Relaxed structures: amorphous Ge24Sb15Se40Te21

A learned potential made each cell by melting and quenching, and DFT then relaxed it at 0 K.

A cell of the glass, with its volume free (Ge23Sb14Se38Te20), relaxed in r2SCAN+rVV10:
95
Lattice="14.3051 0 0 0 14.3051 0 0 0 14.3051" pbc="T T T"
Te 4.468 3.609 0.14
Ge 12.395 2.381 0.345
Se 0.228 6.705 0.419
Se 11.925 4.796 0.456
Sb 5.645 1.037 0.55
Sb 9.049 6.095 0.687
Se 9.087 9.888 0.796
Sb 7.48 12 0.95
Se 9.302 13.882 0.98
Se 3.417 14.169 1.01
Te 8.569 3.352 1.284
Se 4.606 10.084 1.316
Se 6.601 6.716 1.509
Te 0.517 2.381 1.633
Ge 0.767 8.669 1.688
Sb 12.777 11.519 1.653
Ge 1.33 4.98 2.116
Se 0.713 12.509 2.531
Ge 6.157 3.944 2.576
Ge 11.82 4.884 2.839
Ge 3.066 8.925 2.773
Se 13.134 9.244 2.95
Se 6.389 1.368 3.14
Te 10.07 6.753 3.243
Te 10.814 2.546 3.538
Se 11.589 12.97 3.526
Se 13.893 5.346 3.86
Te 3.716 6.657 3.895
Ge 5.155 11.551 3.881
Te 7.036 9.371 4.037
Te 3.3 3.307 4.449
Ge 4.321 0.747 4.487
Se 2.98 10.585 4.482
Ge 13.751 12.982 4.476
Se 10.454 9.807 4.952
Te 7.457 4.859 5.091
Te 8.059 13.097 5.112
Se 0.32 0.69 5.353
Ge 12.515 1.899 5.498
Sb 5.834 7.292 5.735
Ge 5.312 3.65 6.053
Sb 8.363 10.538 6.324
Te 5.585 12.431 6.444
Se 13.872 11.556 6.46
Ge 8.199 1.149 6.648
Se 11.11 0.289 6.695
Se 5.528 1.381 6.733
Ge 12.054 9.989 6.682
Te 12.424 7.443 6.803
Sb 2.028 9.457 7.212
Se 12.812 3.508 7.266
Se 1.469 6.171 7.374
Se 2.161 2.461 7.847
Se 5.037 5.112 7.915
Te 2.71 12.145 7.967
Se 8.657 7.161 8.256
Se 4.248 8.631 8.394
Ge 2.788 4.601 8.605
Sb 11.537 1.834 8.747
Se 8.502 3.558 8.698
Ge 14.126 7.257 8.736
Te 10.925 10.879 8.847
Se 8.218 14.123 8.791
Se 0.489 9.395 9.438
Sb 4.847 10.941 9.415
Te 13.415 14.02 9.542
Ge 9.952 8.597 9.646
Ge 8.176 5.59 10.036
Ge 8.012 1.703 10.171
Sb 1.448 2 10.33
Se 13.381 5.959 10.576
Te 3.482 14.283 10.943
Ge 11.37 7.148 11.064
Te 2.543 4.543 11.152
Sb 1.399 12.421 11.184
Te 5.946 6.185 11.274
Se 8.35 9.182 11.332
Te 5.826 2.121 11.385
Se 9.977 5.281 11.597
Se 9.654 1.443 11.986
Te 3.558 10.577 11.979
Sb 12.684 0.372 12.256
Se 13.383 2.821 12.293
Se 10.884 12.059 12.252
Sb 1.722 8.167 12.62
Se 7.06 12.533 12.709
Ge 9.953 9.952 12.896
Ge 9.172 13.604 12.929
Ge 6.716 4.135 12.977
Se 11.853 8.503 12.983
Se 0.507 13.557 13.451
Ge 2.085 1.388 13.825
Se 3.538 6.983 14.05
Sb 5.75 8.326 13.968
Se 0.993 10.177 14.16

A cell of the glass, with its volume free (Ge24Sb16Se40Te21), relaxed in r2SCAN+rVV10:
101
Lattice="14.5941 0 0 0 14.5941 0 0 0 14.5941" pbc="T T T"
Se 0.226 3.537 0.126
Te 10.389 7.873 0.227
Ge 0.428 5.846 0.539
Sb 13.057 9.201 0.643
Te 2.947 6.402 0.702
Sb 11.83 13.026 0.781
Te 1.329 10.729 1.012
Se 0.514 0.337 1.162
Te 6.743 1.182 1.3
Te 6.719 7.717 1.421
Ge 2.862 14.481 1.611
Ge 4.636 9.488 1.846
Se 3.614 2.143 1.904
Ge 1.259 2.502 1.944
Se 6.094 11.583 1.942
Ge 11.086 6.024 2.113
Se 10.425 0.111 2.225
Sb 8.811 9.539 2.469
Ge 12.405 1.696 2.604
Te 13.754 6.905 2.607
Te 11.925 10.923 2.663
Ge 0.507 12.477 3.149
Se 7.627 4.496 3.157
Se 2.828 13.359 3.652
Se 0.572 3.585 3.913
Te 4.85 6.723 4.088
Te 10.074 7.568 4.17
Te 11.124 3.52 4.331
Ge 6.323 11.74 4.263
Te 13.303 0.043 4.648
Ge 8.463 2.619 4.566
Se 8.069 10.343 4.978
Sb 7.526 6.169 5.112
Te 0.773 10.367 5.106
Se 6.455 13.921 5.086
Se 4.171 10.763 5.269
Se 4.8 2.532 5.446
Te 12.946 8.947 5.424
Sb 9.222 13.617 5.746
Ge 4.432 8.382 5.972
Ge 12.211 1.888 6.111
Sb 1.349 2.171 6.079
Sb 3.129 4.556 6.063
Te 13.756 6.399 6.057
Se 11.534 11.824 6.145
Se 8.221 3.886 6.794
Se 2.494 7.895 7.197
Se 2.323 13.204 7.269
Se 13.877 3.016 7.425
Ge 5.973 3.186 7.395
Te 10.307 0.977 7.616
Se 6.123 8.605 7.594
Sb 4.636 11.776 7.729
Ge 10.26 11.131 7.974
Se 8.295 12.458 7.975
Se 9.752 8.831 8.076
Sb 0.695 10.997 8.08
Sb 13.306 13.227 8.066
Se 4.636 4.943 8.194
Ge 13.727 6.9 8.598
Sb 4.074 9.182 9.147
Se 6.653 1.722 9.164
Se 2.647 2.052 9.159
Se 13.385 9.164 9.268
Ge 2.118 14.332 9.406
Se 12.005 5.635 9.689
Te 1.248 5.878 9.755
Se 11.671 11.983 9.83
Ge 8.555 8.918 10.146
Se 7.934 6.611 10.331
Se 14.576 14.12 10.342
Ge 4.616 1.376 10.362
Te 6.487 10.477 10.513
Se 4.092 13.618 10.58
Sb 9.88 13.804 10.613
Se 9.92 3.042 10.852
Ge 13.809 4.982 11.114
Te 1.991 10.959 11.089
Se 13.87 2.649 11.406
Se 4.268 6.744 11.532
Ge 0.151 8.855 11.5
Se 10.074 9.664 11.776
Ge 11.664 2.29 12.238
Ge 8.664 11.751 12.205
Ge 6.504 6.853 12.284
Se 7.026 14.358 12.292
Se 11.701 14.491 12.427
Se 4.295 2.396 12.503
Sb 9.77 5.16 12.556
Se 13.123 10.592 12.732
Ge 2.831 7.989 13.117
Te 13.351 6.525 13.192
Sb 0.567 12.189 13.254
Sb 6.972 9.221 13.516
Te 7.222 4.726 13.595
Ge 5.382 0.656 13.735
Se 4.452 9.833 13.872
Sb 8.923 0.445 14.271
Se 3.814 13.485 14.281
Te 10.988 3.384 14.519
Se 9.429 12.292 14.558

A cell of the glass, with its volume free (Ge24Sb14Se40Te21), relaxed in r2SCAN+rVV10:
99
Lattice="14.7296 0 0 0 14.7296 0 0 0 14.7296" pbc="T T T"
Te 11.407 6.91 0.14
Sb 13.661 13.187 0.325
Sb 8.531 6.75 0.469
Se 14.496 9.29 0.501
Sb 3.407 0.702 0.81
Ge 12.799 2.311 0.823
Sb 11.881 9.66 0.784
Ge 5.242 3.853 1.111
Se 5.854 1.591 1.317
Se 2.875 3.973 1.364
Se 9.705 3.942 1.482
Ge 3.759 10.71 1.484
Se 1.07 12.248 1.528
Se 4.757 13.169 1.639
Sb 10.795 0.805 1.883
Ge 7.787 9.645 2.07
Te 13.654 4.179 2.473
Se 12.312 13.543 2.486
Ge 11.272 5.618 2.707
Se 6.261 5.103 2.85
Se 9.244 11.387 2.841
Se 5.633 9.86 2.935
Se 8.731 7.601 2.963
Se 2.288 1.031 3.163
Ge 8.201 3.797 3.298
Te 12.837 9.72 3.467
Ge 1.533 13.509 3.488
Te 1.576 8.115 3.88
Se 7.798 1.544 4.003
Ge 13.908 2.127 4.382
Te 3.951 7.005 4.696
Sb 10.312 9.91 4.704
Se 3.154 12.275 4.712
Se 14.497 13.702 4.996
Te 11.573 0.978 5.167
Se 9.327 4.579 5.244
Ge 4.264 14.673 5.219
Ge 9.381 2.215 5.677
Se 1.637 4.585 5.833
Te 5.278 3.079 5.866
Ge 0.645 6.801 5.922
Te 12.852 6.2 6.054
Ge 14.029 3.838 6.238
Sb 6.832 9.601 6.437
Te 14.146 10.212 6.389
Te 10.424 12.185 6.428
Ge 1.197 12.576 6.686
Te 7.326 6.945 7.047
Te 2.307 0.618 7.085
Se 5.946 13.837 7.073
Ge 3.879 7.656 7.245
Ge 6.372 1.388 7.497
Se 4.524 9.963 7.494
Se 8.736 1.498 7.842
Sb 3.398 3.658 8.084
Te 1.447 7.935 8.141
Sb 12.564 11.476 8.232
Se 13.766 13.865 8.176
Se 10.266 4.485 8.449
Se 14.213 3.095 8.516
Ge 5.171 5.972 8.53
Se 11.309 8.429 8.516
Te 8.046 11.092 8.716
Sb 3.796 14.48 9.322
Se 5.278 1.972 9.613
Ge 12.19 3.65 9.607
Ge 10.684 6.444 9.699
Se 1.757 11.544 9.847
Ge 9.638 9.349 9.96
Ge 0.361 13.473 10.134
Sb 2.007 5.683 10.243
Se 11.863 1.534 10.59
Se 8.766 7.3 10.844
Te 4.373 6.987 10.87
Te 6.278 10.561 10.903
Se 8.296 14.156 10.919
Te 1.651 0.817 10.956
Se 12.424 5.561 11.057
Te 14.217 8.587 11.356
Se 13.659 12.651 11.828
Te 10.496 10.881 11.862
Ge 8.149 12.027 11.982
Se 8.55 3.008 12.19
Sb 0.833 10.882 12.264
Se 1.794 3.921 12.459
Ge 10.711 2.188 12.564
Se 4.928 14.528 12.683
Sb 7.643 0.6 13.165
Se 5.456 4.923 13.711
Sb 0.018 7.158 13.749
Se 4.37 10.644 13.711
Se 12.063 3.731 13.764
Te 10.656 14.617 13.827
Ge 3.078 5.109 13.955
Ge 5.35 12.717 14.072
Se 2.582 7.442 14.162
Se 7.745 12.513 14.315
Te 14.719 1.004 14.406
Se 7.956 9.198 14.487

A cell of the glass, with its volume free (Ge24Sb16Se40Te21), relaxed in r2SCAN+rVV10:
101
Lattice="14.734 0 0 0 14.734 0 0 0 14.734" pbc="T T T"
Te 6.731 11.61 0.054
Se 12.471 2.117 0.186
Ge 2.64 4.828 0.163
Se 10.13 8.961 0.417
Ge 14.19 3.451 1.078
Se 13.521 5.733 1.103
Se 3.838 9.173 1.171
Ge 8.054 5.213 1.319
Sb 7.923 9.561 1.685
Se 9.881 14.631 1.66
Te 7.304 2.806 1.765
Se 6.094 6.532 1.769
Sb 1.265 8.855 1.799
Ge 11.94 0.922 2.187
Se 0.74 11.359 2.223
Ge 4.146 2.71 2.433
Se 2.678 4.807 2.522
Se 13.595 14.005 2.478
Te 2.532 0.371 2.77
Ge 11.723 11.242 2.846
Se 9.708 5.724 2.902
Se 9.139 11.41 3.072
Se 4.477 11.812 3.316
Te 12.223 8.554 3.597
Te 14.57 3.11 3.692
Se 6.546 14.725 3.736
Ge 2.3 11.177 4.017
Te 11.878 2.628 4.183
Sb 5.75 6.17 4.305
Ge 4.365 13.94 4.364
Sb 0.307 0.229 4.532
Te 2.164 8.628 4.504
Sb 9.414 8.753 4.704
Se 4.724 3.24 4.802
Ge 8.286 5.265 4.784
Te 6.318 8.916 5.034
Ge 6.526 1.792 5.292
Te 12.145 11.984 5.441
Se 8.57 2.989 5.57
Te 13.655 6.135 5.692
Se 1.405 12.517 5.776
Sb 13.545 9.069 6.065
Te 9.584 6.579 6.587
Se 6.512 12.073 6.601
Se 9.627 14.537 6.588
Ge 3.43 13.834 6.697
Sb 9.913 10.77 6.758
Se 2.737 5.355 6.893
Se 2.139 1.103 6.983
Se 5.922 0.949 7.468
Ge 5.392 8.653 7.482
Se 3.487 10.037 7.639
Ge 7.588 13.891 7.601
Ge 0.446 5.697 7.687
Ge 3.913 2.934 7.907
Sb 11.695 3.691 8.041
Se 6.184 4.786 8.115
Te 11.557 8.926 8.089
Ge 4.47 6.466 8.244
Se 13.994 14.345 8.185
Ge 4.659 12.157 8.315
Te 14.457 3.44 8.755
Ge 10.375 14.529 8.902
Te 7.534 8.878 8.975
Te 0.157 7.763 9.227
Sb 12.346 12.73 9.346
Se 10.755 2 9.805
Se 8.31 13.713 9.839
Sb 1.045 0.2 9.977
Te 10.927 5.599 10.019
Se 3.366 2.848 10.433
Se 1.483 12.378 10.357
Sb 7.115 4.748 10.619
Te 3.585 6.936 10.623
Ge 13.25 6.434 10.774
Se 5.051 13.878 10.898
Se 7.373 2.232 11.161
Ge 4.564 4.684 11.334
Sb 7.075 10.396 11.398
Te 9.982 10.549 11.395
Ge 3.33 12.53 11.829
Se 14.313 4.629 11.929
Ge 12.693 13.69 11.879
Se 14.268 0.701 12.032
Se 3.945 10.213 12.011
Se 10.473 14.429 12.443
Sb 5.382 1.228 12.557
Te 13.053 8.239 12.672
Se 6.891 8.193 12.838
Sb 9.434 7.722 12.941
Ge 14.367 6.24 13.679
Se 8.844 5.247 13.849
Sb 10.196 12.147 13.781
Te 4.996 4.489 13.879
Se 1.928 6.868 13.904
Te 13.012 12.01 13.857
Se 7.259 14.666 13.878
Se 2.942 12.866 14.17
Se 1.257 2.955 14.342
Ge 4.269 10.861 14.324
Sb 9.054 1.674 14.586

A cell of the glass, with its volume free (Ge24Sb14Se40Te21), relaxed in r2SCAN+rVV10:
99
Lattice="14.5751 0 0 0 14.5751 0 0 0 14.5751" pbc="T T T"
Sb 4.401 9.511 0.164
Se 11.604 0.543 0.37
Te 11.513 4.365 0.446
Ge 3.431 1.435 0.504
Ge 0.176 6.818 0.468
Ge 0.677 10.548 0.709
Te 1.608 4.592 0.823
Se 2.603 11.966 1.014
Ge 12.226 6.83 1.173
Ge 12.607 13.091 1.16
Te 6.995 10.45 1.255
Se 5.586 2.672 1.372
Sb 5.013 6.002 1.62
Se 8.286 14.16 1.713
Se 11.125 11.538 2.155
Se 14.517 13.696 2.408
Ge 7.417 1.576 2.619
Ge 1.203 7.733 2.565
Se 3.691 8.057 2.683
Se 2.818 0.683 2.893
Se 9.004 3.267 2.896
Se 0.257 9.917 2.959
Te 7.298 6.936 3.103
Sb 6.669 12.699 3.145
Ge 1.526 4.386 3.429
Ge 4.426 2.2 3.527
Se 12.491 3.716 3.609
Te 11.551 7.441 3.567
Te 11.142 0.641 4.175
Ge 10.676 12.654 4.181
Ge 13.744 0.361 4.296
Ge 14.479 2.735 4.355
Se 3.727 4.253 4.463
Se 0.855 6.433 4.541
Se 6.256 1.188 4.681
Sb 7.642 4.666 4.695
Se 8.484 11.979 4.882
Se 3.43 12.257 4.923
Ge 3.054 9.833 5.027
Ge 12.547 5.586 5.259
Se 12.201 11.473 5.566
Se 0.027 13.802 6.191
Te 9.953 5.003 6.381
Te 5.358 8.661 6.536
Se 1.099 9.803 6.552
Se 0.171 3.194 6.669
Se 3.419 1.041 6.906
Ge 3.746 13.222 7.054
Ge 1.049 1.082 7.249
Se 6.143 13.371 7.208
Se 12.329 8.207 7.322
Sb 4.957 5.682 7.465
Se 2.422 6.208 7.728
Ge 11.478 12.251 7.694
Te 9.431 10.516 7.984
Ge 8.67 0.34 8.12
Ge 2.088 8.517 8.214
Te 11.356 0.161 8.403
Sb 10.58 6.857 8.81
Te 4.36 9.503 8.938
Sb 6.85 11.57 8.941
Se 2.486 12.55 8.912
Te 8.215 2.87 9.05
Te 12.225 4.621 9.072
Ge 13.199 9.272 9.247
Se 13.226 11.656 9.201
Se 4.042 3.55 9.304
Se 0.474 1.185 9.538
Se 6.358 6.423 9.537
Se 0.683 8.492 10.118
Sb 2.749 0.23 10.357
Te 8.019 13.577 10.519
Sb 1.324 4.844 10.607
Ge 4.859 5.135 10.842
Ge 10.6 3.353 10.94
Sb 10.224 10.962 10.918
Sb 6.555 1.901 11.144
Te 11.756 8.538 11.271
Se 9.44 5.477 11.525
Se 3.079 6.453 11.695
Te 7.853 9.635 11.677
Se 1.445 13.413 12.189
Te 2.095 2.766 12.413
Se 4.54 10.944 12.352
Se 14.13 5.88 12.458
Ge 12.676 3.928 12.584
Se 5.91 4.007 12.626
Sb 10.564 14.494 12.578
Sb 7.248 11.937 13.235
Te 8.49 1.702 13.307
Te 14.203 1.795 13.274
Ge 3.307 12.701 13.409
Se 9.947 12.128 13.569
Te 5.954 7.307 13.815
Se 1.209 8.738 13.825
Se 4.927 14.306 13.988
Sb 9.081 5.624 14.078
Se 13.521 11.641 14.059
Te 10.321 8.155 14.509

A cell of the glass, with its volume free (Ge24Sb16Se40Te21), relaxed in r2SCAN+rVV10:
101
Lattice="14.6036 0 0 0 14.6036 0 0 0 14.6036" pbc="T T T"
Se 0.833 12.932 0.03
Se 2.028 2.162 0.068
Te 3.042 8.1 0.094
Se 13.693 7.723 0.238
Ge 8.111 12.01 0.209
Se 8.288 3.04 0.273
Ge 0.629 4.074 0.362
Te 4.426 11.497 0.396
Ge 10.702 12.485 0.614
Sb 9.406 7.222 1.192
Ge 3.513 3.613 1.28
Se 13.04 3.756 1.258
Sb 4.762 14.269 1.345
Te 11.155 0.394 1.369
Se 12.379 11.125 1.624
Ge 2.146 11.731 1.891
Se 1.902 5.258 2.015
Te 7.437 13.706 2.18
Te 8.18 9.5 2.472
Se 11.371 7.108 2.837
Te 4.691 2.389 3.236
Sb 9.915 2.718 3.2
Se 3.112 13.604 3.219
Se 7.357 5.664 3.361
Ge 13.724 3.179 3.491
Sb 5.924 7.795 3.484
Se 0.965 1.711 3.564
Se 13.596 13.214 3.839
Te 1.681 9.633 4.038
Sb 10.636 9.383 4.121
Se 12.049 1.814 4.506
Ge 2.359 3.459 4.718
Se 14.181 5.279 4.654
Te 7.932 1.871 4.97
Ge 0.113 11.465 4.992
Ge 6.299 4.213 5.147
Te 9.576 12.167 5.343
Te 10.058 4.7 5.411
Te 5.671 12.881 5.373
Te 3.62 6.432 5.586
Se 6.69 9.012 5.634
Sb 14.327 0.092 5.889
Se 13.064 10.166 6.145
Ge 12.481 5.16 6.317
Sb 9.587 7.74 6.338
Sb 1.264 7.94 6.408
Se 1.31 12.712 6.618
Sb 3.943 0.008 6.786
Se 1.812 2.545 7.017
Ge 11.562 11.841 7.034
Ge 7.579 12.524 7.064
Se 12.079 7.224 7.388
Sb 5.373 7.682 7.505
Sb 10.391 2.735 7.576
Te 7.055 5.466 7.587
Se 12.293 13.977 7.618
Te 5.629 2.162 7.695
Se 12.962 3.349 7.802
Se 2.389 9.334 8.29
Sb 3.231 4.151 8.46
Ge 9.217 9.399 8.455
Se 7.187 10.673 8.523
Te 8.098 14.415 8.739
Se 3.889 13.104 8.931
Te 0.738 5.619 9.117
Se 11.035 10.855 9.145
Te 9.678 4.513 9.637
Ge 2.09 7.628 9.987
Ge 5.29 1.665 10.274
Sb 1.694 0.121 10.413
Te 11.182 0.452 10.373
Te 8.443 7.832 10.365
Te 0.135 12.195 10.477
Ge 9.344 12.904 10.647
Se 3.127 2.752 10.721
Ge 5.429 13.752 10.767
Se 4.078 6.657 10.917
Se 12.461 7.372 10.938
Sb 12.137 4.741 11.023
Se 6.89 3.105 11.36
Se 5.035 10.341 11.425
Se 0.955 8.906 11.62
Ge 13.224 13.878 11.627
Sb 7.584 9.837 12.141
Se 14.524 1.124 12.218
Se 3.403 14.2 12.373
Se 11.121 1.973 12.46
Ge 4.543 8.324 12.575
Se 0.731 5.018 12.768
Te 7.948 14.047 12.898
Ge 2.495 11.879 12.974
Se 11.819 12.369 12.955
Ge 11.924 7.315 13.223
Se 10.967 5.15 13.368
Ge 0.923 7.318 13.405
Se 6.658 7.84 13.559
Sb 6.028 2.434 13.705
Se 10.303 8.92 13.945
Ge 9.539 1.17 14.08
Ge 13.768 11.022 14.097
Se 5.025 4.721 14.425
